Relaxed surfaces of NiMoO4 (C2/m)

Miller indices refer to the conventional cell with roughly a = 9.5 Å, b = 8.7 Å, c = 7.6 Å, beta = 114.0°. A slab's termination, or an adsorbate's site, needn't be the most stable one. Unless it was free, the lattice is the bulk crystal's, which may come from another functional.

A (110) slab with CO added as an adsorbate (1 C, 8 Mo, 8 Ni and 33 O atoms, net moment 16 μB), relaxed in r2SCAN+U with the first 14 atoms held:
50
Lattice="6.5136 0 0 -2.2986 7.2957 0 0 0 25.1386" pbc="T T F"
O 0.779 0.367 6.049
O 2.277 2.736 6.019
O -0.351 3.72 5.999
O 3.985 5.366 5.986
O 1.355 6.349 6.013
O 5.147 1.425 6.065
Ni 4.203 3.285 6.248
Ni -0.572 5.804 6.241
Mo 0.661 2.215 6.474
Mo 2.971 6.868 6.471
O 0.62 2.202 8.197
O 4.201 3.297 8.225
O -0.579 5.82 8.218
O 3.018 6.863 8.193
Mo 4.074 3.236 9.944
Mo -0.442 5.872 9.939
Ni 0.537 2.17 10.19
O 1.182 6.365 10.237
Ni 3.089 6.947 10.175
O 2.45 2.745 10.251
O -0.315 4.002 10.336
O 0.91 0.159 10.37
O 5.009 1.643 10.361
O 3.944 5.104 10.355
O 0.249 2.199 12.293
O 4.507 3.293 12.299
O -0.809 5.651 12.287
O 3.294 7.138 12.261
Ni 1.114 0.353 12.449
O 3.022 0.924 12.385
O 1.738 4.552 12.421
Ni 3.658 5.131 12.431
Mo 4.644 1.416 12.69
Mo 0.116 4.061 12.735
O 1.207 0.454 14.436
O 4.77 1.463 14.413
O 3.61 5.122 14.401
O -0.015 4.003 14.456
Mo 3.57 5.093 16.12
Mo 1.221 0.438 16.156
Ni 4.763 1.484 16.379
Ni 0.002 4.019 16.504
O 0.212 1.929 16.643
O 4.509 3.558 16.609
O 1.948 4.612 16.567
O -0.972 5.872 16.551
O 3.439 6.955 16.575
O 2.835 0.934 16.661
C 0.119 4.017 18.571
O 0.208 3.979 19.691

A (110) slab with CO added as an adsorbate (1 C, 8 Mo, 8 Ni and 33 O atoms, net moment 16 μB), relaxed in r2SCAN+U with the first 14 atoms held:
50
Lattice="6.5136 0 0 -2.2986 7.2957 0 0 0 25.1386" pbc="T T F"
O 0.779 0.367 6.049
O 2.277 2.736 6.019
O -0.351 3.72 5.999
O 3.985 5.366 5.986
O 1.355 6.349 6.013
O 5.147 1.425 6.065
Ni 4.203 3.285 6.248
Ni -0.572 5.804 6.241
Mo 0.661 2.215 6.474
Mo 2.971 6.868 6.471
O 0.62 2.202 8.197
O 4.201 3.297 8.225
O -0.579 5.82 8.218
O 3.018 6.863 8.193
Mo 4.069 3.24 9.947
Mo -0.444 5.882 9.938
Ni 0.534 2.167 10.181
O 2.447 2.743 10.244
O 1.178 6.378 10.233
Ni 3.088 6.945 10.179
O -0.299 4.009 10.348
O 0.906 0.163 10.364
O 5.007 1.644 10.359
O 3.948 5.104 10.36
O 0.257 2.2 12.271
O 4.503 3.297 12.285
O -0.804 5.661 12.274
O 3.297 7.138 12.266
Ni 1.115 0.357 12.447
O 3.023 0.926 12.389
O 1.76 4.564 12.396
Ni 3.672 5.137 12.474
Mo 4.645 1.422 12.685
Mo 0.135 4.067 12.679
O 1.195 0.436 14.431
O 4.779 1.481 14.405
O -0.009 4.005 14.397
O 3.592 5.097 14.475
Mo 1.219 0.431 16.152
Mo 3.535 5.077 16.199
Ni 4.774 1.49 16.373
Ni -0.021 4.007 16.364
O 3.431 6.966 16.54
O 2.838 0.932 16.629
O 0.225 1.946 16.638
O 4.546 3.54 16.604
O 1.894 4.57 16.589
O -0.963 5.864 16.571
C 3.656 5.141 18.826
O 3.694 5.111 19.949

A (110) slab with CO added as an adsorbate (1 C, 8 Mo, 8 Ni and 33 O atoms, net moment 14 μB), relaxed in r2SCAN+U with the first 14 atoms held:
50
Lattice="6.5136 0 0 -2.2986 7.2957 0 0 0 25.1386" pbc="T T F"
O 0.779 0.367 6.049
O 2.277 2.736 6.019
O -0.351 3.72 5.999
O 3.985 5.366 5.986
O 1.355 6.349 6.013
O 5.147 1.425 6.065
Ni 4.203 3.285 6.248
Ni -0.572 5.804 6.241
Mo 0.661 2.215 6.474
Mo 2.971 6.868 6.471
O 0.62 2.202 8.197
O 4.201 3.297 8.225
O -0.579 5.82 8.218
O 3.018 6.863 8.193
Mo 4.077 3.24 9.947
Mo -0.444 5.883 9.938
Ni 0.54 2.176 10.188
O 1.176 6.388 10.235
Ni 3.087 6.955 10.179
O 2.457 2.737 10.254
O -0.308 4.008 10.332
O 0.909 0.173 10.36
O 5.014 1.649 10.379
O 3.942 5.107 10.351
O -0.813 5.664 12.248
O 0.267 2.212 12.299
O 4.523 3.303 12.297
O 1.731 4.57 12.337
O 3.297 7.148 12.265
Ni 1.128 0.355 12.434
Ni 3.65 5.133 12.444
O 3.051 0.946 12.481
Mo 4.685 1.437 12.723
Mo 0.122 4.085 12.697
O 1.143 0.288 14.387
O 4.906 1.527 14.448
O 0.015 4.103 14.425
O 3.446 4.972 14.391
Mo 1.404 0.541 16.072
Mo 3.385 5.028 16.131
O 2.9 1.512 16.189
Ni 4.77 1.581 16.327
Ni 0.02 4.196 16.41
O 0.124 1.9 16.561
O 3.664 6.717 16.586
O -0.303 6.287 16.697
O 4.668 3.981 16.798
O 1.858 4.445 16.783
C 4.685 1.448 18.108
O 4.681 1.368 19.233

A (110) slab with CO added as an adsorbate (1 C, 8 Mo, 8 Ni and 33 O atoms, net moment 14 μB), relaxed in r2SCAN+U with the first 14 atoms held:
50
Lattice="6.5136 0 0 -2.2986 7.2957 0 0 0 25.1386" pbc="T T F"
O 0.779 0.367 6.049
O 2.277 2.736 6.019
O -0.351 3.72 5.999
O 3.985 5.366 5.986
O 1.355 6.349 6.013
O 5.147 1.425 6.065
Ni 4.203 3.285 6.248
Ni -0.572 5.804 6.241
Mo 0.661 2.215 6.474
Mo 2.971 6.868 6.471
O 0.62 2.202 8.197
O 4.201 3.297 8.225
O -0.579 5.82 8.218
O 3.018 6.863 8.193
Mo 4.072 3.237 9.945
Mo -0.44 5.882 9.94
Ni 0.536 2.173 10.186
O 1.187 6.365 10.234
Ni 3.093 6.954 10.17
O 5.015 1.653 10.345
O 2.447 2.751 10.252
O 0.919 0.166 10.361
O -0.305 4.01 10.366
O 3.947 5.105 10.352
O 3.303 7.148 12.235
O 0.24 2.205 12.279
O 4.495 3.291 12.313
O -0.809 5.664 12.277
O 3.046 0.924 12.352
Ni 3.652 5.148 12.425
Ni 1.13 0.372 12.452
O 1.724 4.552 12.466
Mo 4.656 1.412 12.704
Mo 0.09 4.064 12.715
O 1.313 0.589 14.397
O 4.775 1.385 14.432
O -0.124 3.975 14.441
O 3.614 5.26 14.375
Mo 1.382 0.506 16.136
Mo 3.365 4.979 16.06
O 1.872 4.001 16.174
Ni 0.003 3.932 16.321
Ni 4.75 1.312 16.413
O 4.648 3.626 16.543
O -1.189 6.106 16.566
O 2.774 6.519 16.708
O 2.911 1.079 16.793
O 0.096 1.536 16.824
C 0.086 4.072 18.105
O 0.095 4.153 19.23

A (110) slab with CO added as an adsorbate (1 C, 8 Mo, 8 Ni and 33 O atoms, net moment 16 μB), relaxed in r2SCAN+U with the first 14 atoms held:
50
Lattice="6.5136 0 0 -2.2986 7.2957 0 0 0 25.1386" pbc="T T F"
O 0.779 0.367 6.049
O 2.277 2.736 6.019
O -0.351 3.72 5.999
O 3.985 5.366 5.986
O 1.355 6.349 6.013
O 5.147 1.425 6.065
Ni 4.203 3.285 6.248
Ni -0.572 5.804 6.241
Mo 0.661 2.215 6.474
Mo 2.971 6.868 6.471
O 0.62 2.202 8.197
O 4.201 3.297 8.225
O -0.579 5.82 8.218
O 3.018 6.863 8.193
Mo 4.071 3.23 9.946
Mo -0.438 5.88 9.938
Ni 0.537 2.167 10.18
O 2.45 2.73 10.249
O 1.182 6.386 10.234
Ni 3.089 6.951 10.183
O 5.018 1.653 10.349
O 0.91 0.159 10.365
O -0.288 4.013 10.354
O 3.943 5.096 10.365
O 0.269 2.205 12.277
O 4.508 3.288 12.306
O -0.801 5.656 12.273
O 3.297 7.152 12.277
Ni 1.122 0.358 12.441
O 3.036 0.929 12.439
O 1.765 4.566 12.379
Ni 3.674 5.137 12.45
Mo 4.656 1.428 12.747
Mo 0.144 4.068 12.682
O 1.153 0.42 14.41
O 0.017 4.016 14.405
O 3.573 5.093 14.435
O 4.799 1.484 14.468
Mo 1.215 0.423 16.129
Mo 3.548 5.081 16.156
Ni 0.013 4.023 16.369
Ni 4.772 1.494 16.517
O 2.831 0.92 16.573
O 0.259 1.947 16.634
O 4.563 3.595 16.642
O 1.935 4.567 16.641
O -0.942 5.865 16.559
O 3.44 6.923 16.595
C 4.712 1.469 18.592
O 4.711 1.452 19.715

A (110) slab with H2O added as an adsorbate (2 H, 8 Mo, 8 Ni and 33 O atoms, net moment 16 μB), relaxed in r2SCAN+U with the first 14 atoms held:
51
Lattice="6.5136 0 0 -2.2986 7.2957 0 0 0 25.1386" pbc="T T F"
O 0.779 0.367 6.049
O 2.277 2.736 6.019
O -0.351 3.72 5.999
O 3.985 5.366 5.986
O 1.355 6.349 6.013
O 5.147 1.425 6.065
Ni 4.203 3.285 6.248
Ni -0.572 5.804 6.241
Mo 0.661 2.215 6.474
Mo 2.971 6.868 6.471
O 0.62 2.202 8.197
O 4.201 3.297 8.225
O -0.579 5.82 8.218
O 3.018 6.863 8.193
Mo 4.074 3.236 9.945
Mo -0.443 5.873 9.939
Ni 0.537 2.169 10.189
O 2.45 2.743 10.249
O 1.18 6.366 10.237
Ni 3.089 6.946 10.177
O -0.314 4.003 10.336
O 0.91 0.16 10.37
O 5.008 1.642 10.361
O 3.944 5.103 10.357
O 0.251 2.198 12.288
O 4.508 3.292 12.3
O -0.809 5.651 12.288
O 3.295 7.136 12.262
Ni 1.115 0.352 12.449
O 3.025 0.923 12.392
O 1.742 4.553 12.404
Ni 3.659 5.13 12.436
Mo 4.647 1.416 12.693
Mo 0.122 4.062 12.725
O 1.198 0.461 14.438
O 4.78 1.461 14.416
O 0.003 4.006 14.446
O 3.576 5.107 14.412
Mo 3.582 5.079 16.132
Mo 1.224 0.423 16.158
Ni 4.775 1.475 16.382
Ni 0.001 4.021 16.482
O -0.966 5.857 16.541
O 4.523 3.543 16.592
O 1.965 4.616 16.639
O 3.456 6.951 16.579
O 2.842 0.916 16.661
O 0.229 1.92 16.683
H 0.319 2.949 18.617
O 0.196 3.909 18.592
H 1.092 4.266 18.645

A (110) slab with H2O added as an adsorbate (2 H, 8 Mo, 8 Ni and 33 O atoms, net moment 14 μB), relaxed in r2SCAN+U with the first 14 atoms held:
51
Lattice="6.5136 0 0 -2.2986 7.2957 0 0 0 25.1386" pbc="T T F"
O 0.779 0.367 6.049
O 2.277 2.736 6.019
O -0.351 3.72 5.999
O 3.985 5.366 5.986
O 1.355 6.349 6.013
O 5.147 1.425 6.065
Ni 4.203 3.285 6.248
Ni -0.572 5.804 6.241
Mo 0.661 2.215 6.474
Mo 2.971 6.868 6.471
O 0.62 2.202 8.197
O 4.201 3.297 8.225
O -0.579 5.82 8.218
O 3.018 6.863 8.193
Mo 4.075 3.246 9.947
Mo -0.442 5.885 9.938
Ni 0.54 2.181 10.186
O 1.179 6.387 10.234
Ni 3.089 6.954 10.177
O 2.455 2.745 10.255
O -0.305 4.011 10.333
O 0.911 0.176 10.352
O 5.012 1.651 10.383
O 3.94 5.108 10.352
O -0.811 5.67 12.237
O 0.269 2.223 12.299
O 4.521 3.308 12.292
O 3.302 7.144 12.256
Ni 1.129 0.363 12.416
O 1.733 4.579 12.381
O 3.051 0.947 12.456
Ni 3.655 5.135 12.46
Mo 4.684 1.435 12.704
Mo 0.114 4.092 12.705
O 1.152 0.326 14.36
O 4.906 1.506 14.429
O -0.037 4.129 14.432
O 3.513 4.955 14.426
Mo 1.394 0.632 16.04
O 2.912 1.558 16.168
Mo 3.368 5.096 16.157
Ni 4.787 1.613 16.268
Ni -0.025 4.283 16.412
O 0.128 1.971 16.506
O 3.566 6.799 16.534
O -0.373 6.375 16.722
O 1.824 4.51 16.762
O 4.642 4.109 16.975
H 4.518 2.788 18.126
O 4.586 1.805 18.179
H 3.689 1.497 18.363

A (110) slab with H2O added as an adsorbate (2 H, 8 Mo, 8 Ni and 33 O atoms, net moment 16 μB), relaxed in r2SCAN+U with the first 14 atoms held:
51
Lattice="6.5136 0 0 -2.2986 7.2957 0 0 0 25.1386" pbc="T T F"
O 0.779 0.367 6.049
O 2.277 2.736 6.019
O -0.351 3.72 5.999
O 3.985 5.366 5.986
O 1.355 6.349 6.013
O 5.147 1.425 6.065
Ni 4.203 3.285 6.248
Ni -0.572 5.804 6.241
Mo 0.661 2.215 6.474
Mo 2.971 6.868 6.471
O 0.62 2.202 8.197
O 4.201 3.297 8.225
O -0.579 5.82 8.218
O 3.018 6.863 8.193
Mo 4.068 3.238 9.945
Mo -0.437 5.873 9.939
Ni 0.537 2.169 10.187
O 2.447 2.74 10.248
O 1.185 6.372 10.235
Ni 3.091 6.948 10.176
O -0.304 4.009 10.342
O 0.912 0.155 10.372
O 5.009 1.648 10.362
O 3.935 5.098 10.361
O 0.261 2.205 12.285
O 4.497 3.288 12.296
O -0.81 5.648 12.291
O 3.293 7.144 12.263
O 3.02 0.92 12.403
O 1.747 4.56 12.41
Ni 3.66 5.133 12.441
Ni 1.112 0.353 12.456
Mo 4.641 1.42 12.696
Mo 0.128 4.062 12.727
O 1.187 0.467 14.445
O 4.787 1.466 14.418
O 0.002 4.005 14.447
O 3.582 5.113 14.415
Mo 3.571 5.083 16.135
Mo 1.235 0.422 16.165
Ni 4.777 1.478 16.383
Ni 0.003 4.028 16.482
O 4.526 3.558 16.597
O 1.958 4.6 16.629
O -0.946 5.872 16.552
O 3.444 6.94 16.589
O 2.851 0.932 16.652
O 0.226 1.909 16.71
H 0.358 2.917 18.542
O 0.187 3.87 18.594
H 1.061 4.267 18.7

A (110) slab (8 Mo, 8 Ni and 32 O atoms, net moment 16 μB), relaxed in r2SCAN+U with the first 14 atoms held:
48
Lattice="6.5136 0 0 -2.2986 7.2957 0 0 0 25.1386" pbc="T T F"
O 0.779 0.367 6.049
O 2.277 2.736 6.019
O -0.351 3.72 5.999
O 3.985 5.366 5.986
O 1.355 6.349 6.013
O 5.147 1.425 6.065
Ni 4.203 3.285 6.248
Ni -0.572 5.804 6.241
Mo 0.661 2.215 6.474
Mo 2.971 6.868 6.471
O 0.62 2.202 8.197
O 4.201 3.297 8.225
O -0.579 5.82 8.218
O 3.018 6.863 8.193
Mo 4.066 3.237 9.946
Mo -0.438 5.878 9.939
Ni 0.536 2.166 10.183
O 2.445 2.737 10.245
O 1.183 6.379 10.233
Ni 3.09 6.947 10.179
O -0.295 4.012 10.347
O 0.909 0.156 10.371
O 5.009 1.648 10.359
O 3.937 5.097 10.364
O 0.265 2.204 12.276
O 4.498 3.289 12.289
O -0.807 5.652 12.281
O 3.294 7.145 12.269
O 3.02 0.922 12.407
O 1.757 4.564 12.394
Ni 1.113 0.354 12.46
Ni 3.667 5.135 12.456
Mo 4.641 1.423 12.701
Mo 0.137 4.064 12.694
O 1.185 0.438 14.446
O 4.783 1.482 14.421
O 0.004 4.004 14.415
O 3.58 5.098 14.442
Mo 1.232 0.433 16.168
Mo 3.543 5.084 16.165
Ni 4.777 1.495 16.398
Ni 0.002 4.015 16.392
O 2.849 0.95 16.626
O 4.555 3.58 16.637
O 1.927 4.565 16.624
O -0.945 5.875 16.574
O 3.426 6.934 16.591
O 0.221 1.935 16.652
